Relaxed structures: Cmc21 Ge2ON2(110) on Fm-3m BaF2(111)

3 cells of Ge2ON2(110) on 5 of BaF2(111), with [1-12] along [1-21]; the film is strained by +2.9% and −4.8% in the plane and +1.4% along its normal. The learned potential PET-MAD placed the film on the substrate, for up to three pairs of terminations. DFT then relaxed up to 6 Å on each side of the interface, with the rest of the substrate held and the rest of the film rigid, and the same atoms of each slab alone.

The interface (30 Ba, 60 F, 48 Ge, 48 N and 24 O atoms), relaxed in r2SCAN+rVV10:
210
Lattice="0 7.5386 0 -10.881 -3.7693 0 0 0 53.76" pbc="T T F"
F -8.704 -0.002 7.151
F -4.352 -0.002 7.151
F -6.528 3.768 7.151
F -2.176 3.768 7.151
F 0 7.537 7.151
Ba -8.708 -2.518 7.976
Ba -6.532 1.251 7.976
Ba -2.179 1.251 7.976
Ba -4.355 5.02 7.976
Ba -0.003 5.02 7.976
F -6.529 -1.26 8.883
F -8.706 2.509 8.883
F -4.353 2.509 8.883
F -0.001 2.509 8.883
F -2.177 6.278 8.883
F -8.704 -2.511 10.62
F -6.528 1.258 10.62
F -2.175 1.258 10.62
F -4.352 5.028 10.62
F 0.001 5.027 10.62
Ba -6.533 -1.257 11.53
Ba -8.709 2.512 11.53
Ba -4.357 2.512 11.53
Ba -0.004 2.512 11.53
Ba -2.181 6.282 11.53
F -8.705 0 12.431
F -4.352 0 12.431
F 0 0 12.431
F -6.529 3.769 12.431
F -2.176 3.769 12.431
F -6.529 -1.256 14.208
F -8.705 2.513 14.208
F -4.352 2.513 14.208
F 0 2.513 14.208
F -2.176 6.282 14.208
Ba -8.705 0 15.096
Ba -4.352 0 15.096
Ba 0 0 15.096
Ba -6.529 3.769 15.096
Ba -2.176 3.769 15.096
F -8.705 -2.513 15.985
F -6.529 1.256 15.985
F -2.176 1.256 15.985
F -4.352 5.026 15.985
F 0 5.026 15.985
F -8.705 0 17.761
F -4.352 0 17.761
F 0 0 17.761
F -6.529 3.769 17.761
F -2.176 3.769 17.761
Ba -8.705 -2.513 18.65
Ba -6.529 1.256 18.65
Ba -2.176 1.256 18.65
Ba -4.352 5.026 18.65
Ba 0 5.026 18.65
F -6.529 -1.256 19.538
F -8.705 2.513 19.538
F -4.352 2.513 19.538
F 0 2.513 19.538
F -2.176 6.282 19.538
F -8.705 -2.513 21.315
F -6.529 1.256 21.315
F -2.176 1.256 21.315
F -4.352 5.026 21.315
F 0 5.026 21.315
Ba -10.868 -1.258 22.132
Ba -6.534 -1.263 22.242
Ba -8.662 2.526 22.237
Ba -2.201 6.267 22.18
Ba -4.379 2.527 22.263
F -10.876 3.706 23.012
F -2.179 3.706 23.032
F -4.418 0.031 23.147
F -8.64 0.049 23.167
F -6.511 3.835 23.252
F -10.665 -1.388 24.642
F -2.292 6.145 24.754
F -8.53 2.621 24.964
F -6.582 -1.291 25.093
F -4.527 2.615 25.092
Ba -0.101 7.378 25.593
Ba -1.96 3.558 25.684
Ba -8.794 0.012 25.815
Ba -4.326 0.016 25.824
F -2.176 1.118 26.079
Ba -6.535 3.882 26.104
F -10.847 1.224 26.157
F -6.779 1.407 26.895
F -3.584 5.254 26.999
F -10.441 -1.808 27.107
N -8.669 3.944 28.267
N -5.17 -0.091 28.461
N -1.677 3.702 28.462
Ge -10.153 -2.694 28.656
Ge -6.589 0.899 28.682
Ge -3.057 4.753 28.699
O -8.16 0.126 28.792
O -0.749 0.14 28.781
O -4.627 3.993 28.911
N -6.555 2.369 29.711
N -2.862 6.212 29.72
N -10.182 -1.369 29.86
Ge -7.874 3.648 29.861
Ge -0.683 3.623 29.943
Ge -4.235 -0.157 29.98
Ge -1.185 6.702 30.217
Ge -8.503 -0.852 30.282
Ge -4.896 2.884 30.278
N -7.304 -2.222 30.475
N -3.691 1.536 30.488
N -0.054 5.29 30.456
O -8.842 3.188 31.274
O -5.109 -0.635 31.445
O -1.544 3.179 31.434
Ge -9.646 1.698 31.738
N -8.558 0.205 31.768
N -1.346 0.166 31.752
Ge -2.389 1.689 31.771
N -5.008 3.916 31.774
Ge -6.025 5.449 31.772
N -6.803 -1.732 33.393
Ge -8.251 -0.616 33.389
N -3.175 2.035 33.394
N -10.401 2.068 33.372
Ge -4.624 3.154 33.389
Ge -0.997 6.923 33.389
O -9.665 -1.548 33.808
O -6.038 2.221 33.808
O -2.411 5.99 33.808
N -8.114 0.675 34.673
N -0.86 0.675 34.673
N -4.487 4.445 34.673
Ge -5.826 -1.871 34.926
Ge -9.453 1.898 34.926
Ge -2.199 1.898 34.926
Ge -10.075 -2.556 35.183
Ge -6.448 1.213 35.183
Ge -2.821 4.983 35.183
N -5.298 -0.187 35.43
N -8.925 3.582 35.43
N -1.671 3.582 35.43
O -6.767 -2.334 36.331
O -10.394 1.435 36.331
O -3.14 1.435 36.331
N -10.241 -1.554 36.717
Ge -4.016 -0.034 36.719
N -6.614 2.215 36.717
Ge -7.643 3.735 36.719
Ge -0.389 3.735 36.719
N -2.987 5.984 36.717
Ge -9.874 -2.302 38.347
N -4.787 0.357 38.341
Ge -6.247 1.467 38.347
N -8.414 4.126 38.341
N -1.16 4.126 38.341
Ge -2.62 5.236 38.347
O -7.661 0.535 38.766
O -0.407 0.534 38.766
O -4.034 4.304 38.766
N -9.737 -1.011 39.631
N -6.11 2.758 39.631
N -2.483 6.527 39.631
Ge -3.822 0.212 39.885
Ge -7.449 3.981 39.885
Ge -0.195 3.981 39.885
Ge -8.071 -0.473 40.141
Ge -4.444 3.296 40.141
Ge -0.817 7.065 40.141
N -6.921 -1.874 40.389
N -10.549 1.895 40.389
N -3.295 1.895 40.389
O -4.763 -0.252 41.289
O -8.39 3.518 41.289
O -1.136 3.518 41.289
Ge -5.639 -1.721 41.677
N -8.237 0.528 41.675
N -0.983 0.528 41.675
Ge -9.266 2.048 41.677
Ge -2.012 2.048 41.677
N -4.61 4.298 41.675
N -6.435 -1.372 43.293
Ge -7.921 -0.284 43.289
N -10.062 2.397 43.293
N -2.808 2.397 43.293
Ge -4.294 3.486 43.289
Ge -0.667 7.255 43.289
O -9.318 -1.274 43.631
O -5.691 2.496 43.631
O -2.064 6.265 43.631
N -7.77 1 44.589
N -0.516 1 44.589
N -4.143 4.769 44.589
Ge -5.45 -1.514 44.816
Ge -9.078 2.255 44.816
Ge -1.823 2.255 44.816
Ge -9.718 -2.193 45.11
Ge -6.091 1.577 45.11
Ge -2.464 5.346 45.11
N -4.932 0.159 45.311
N -8.559 3.928 45.311
N -1.305 3.928 45.311
O -6.465 -1.928 46.232
Ge -10.648 0.205 46.202
Ge -3.394 0.205 46.202
O -10.092 1.841 46.232
O -2.838 1.841 46.232
Ge -7.021 3.974 46.202
N -9.726 -1.187 46.594
N -6.099 2.582 46.594
N -2.473 6.351 46.594

The strained slab of Cmc21 Ge2ON2(110) alone (48 Ge, 48 N and 24 O atoms), relaxed in r2SCAN+rVV10:
120
Lattice="0 7.5386 0 -10.881 -3.7693 0 0 0 32" pbc="T T F"
N -5.232 -0.124 6.918
N -8.859 3.645 6.918
N -1.605 3.645 6.918
Ge -10.205 -2.894 7.297
O -8.189 0.258 7.342
O -0.935 0.258 7.342
Ge -6.578 0.876 7.297
O -4.562 4.027 7.342
Ge -2.951 4.645 7.297
N -10.139 -1.365 8.205
N -6.512 2.405 8.205
N -2.885 6.174 8.205
Ge -4.24 -0.138 8.405
Ge -7.867 3.631 8.405
Ge -0.613 3.631 8.405
Ge -8.476 -0.853 8.722
Ge -4.849 2.916 8.722
Ge -1.222 6.685 8.722
N -7.292 -2.222 8.941
N -3.664 1.547 8.941
N -0.038 5.317 8.941
O -5.086 -0.626 9.898
O -8.713 3.143 9.898
O -1.459 3.143 9.898
Ge -6.001 -2.079 10.237
N -8.608 0.151 10.242
N -1.354 0.151 10.242
Ge -9.627 1.691 10.237
Ge -2.373 1.691 10.237
N -4.981 3.92 10.242
N -6.798 -1.74 11.855
Ge -8.263 -0.643 11.863
N -10.425 2.029 11.855
N -3.171 2.029 11.855
Ge -4.636 3.127 11.863
Ge -1.009 6.896 11.863
O -9.677 -1.575 12.282
O -6.05 2.194 12.282
O -2.423 5.964 12.282
N -8.126 0.649 13.146
N -0.872 0.649 13.146
N -4.499 4.418 13.146
Ge -5.838 -1.898 13.4
Ge -9.465 1.871 13.4
Ge -2.211 1.871 13.4
Ge -10.087 -2.583 13.657
Ge -6.46 1.186 13.657
Ge -2.833 4.956 13.657
N -5.311 -0.214 13.904
N -8.938 3.555 13.904
N -1.684 3.555 13.904
O -10.406 1.408 14.805
O -3.152 1.408 14.805
O -6.779 5.177 14.805
N -10.253 -1.581 15.191
Ge -4.028 -0.061 15.193
N -6.626 2.188 15.191
Ge -7.655 3.708 15.193
Ge -0.401 3.708 15.193
N -2.999 5.957 15.191
Ge -9.886 -2.329 16.821
N -4.799 0.33 16.815
Ge -6.259 1.44 16.821
N -8.426 4.099 16.815
N -1.172 4.099 16.815
Ge -2.632 5.209 16.821
O -7.673 0.508 17.24
O -0.419 0.508 17.24
O -4.046 4.277 17.24
N -9.749 -1.038 18.105
N -6.122 2.731 18.105
N -2.495 6.5 18.105
Ge -3.834 0.185 18.358
Ge -7.461 3.954 18.358
Ge -0.207 3.954 18.358
Ge -8.083 -0.5 18.615
Ge -4.456 3.269 18.615
Ge -0.829 7.038 18.615
N -6.934 -1.901 18.862
N -10.561 1.869 18.862
N -3.307 1.869 18.862
O -4.776 -0.279 19.763
O -8.402 3.491 19.763
O -1.148 3.491 19.763
N -8.249 0.501 20.149
N -0.995 0.502 20.149
N -4.622 4.271 20.149
Ge -5.651 -1.748 20.151
Ge -9.278 2.021 20.151
Ge -2.024 2.021 20.151
N -6.447 -1.399 21.767
Ge -7.933 -0.311 21.763
N -10.074 2.37 21.767
N -2.82 2.37 21.767
Ge -4.306 3.459 21.763
Ge -0.679 7.228 21.763
O -9.33 -1.301 22.105
O -5.703 2.469 22.105
O -2.076 6.238 22.105
N -7.782 0.973 23.062
N -0.528 0.973 23.062
N -4.155 4.742 23.062
Ge -5.463 -1.541 23.29
Ge -9.09 2.228 23.29
Ge -1.836 2.228 23.29
Ge -9.73 -2.22 23.584
Ge -6.103 1.55 23.584
Ge -2.476 5.319 23.584
N -4.944 0.132 23.785
N -8.571 3.901 23.785
N -1.317 3.901 23.785
O -6.477 -1.955 24.706
Ge -10.66 0.178 24.675
Ge -3.406 0.178 24.675
O -10.104 1.814 24.706
O -2.85 1.814 24.706
Ge -7.033 3.947 24.675
N -9.739 -1.214 25.068
N -6.112 2.555 25.068
N -2.485 6.324 25.068
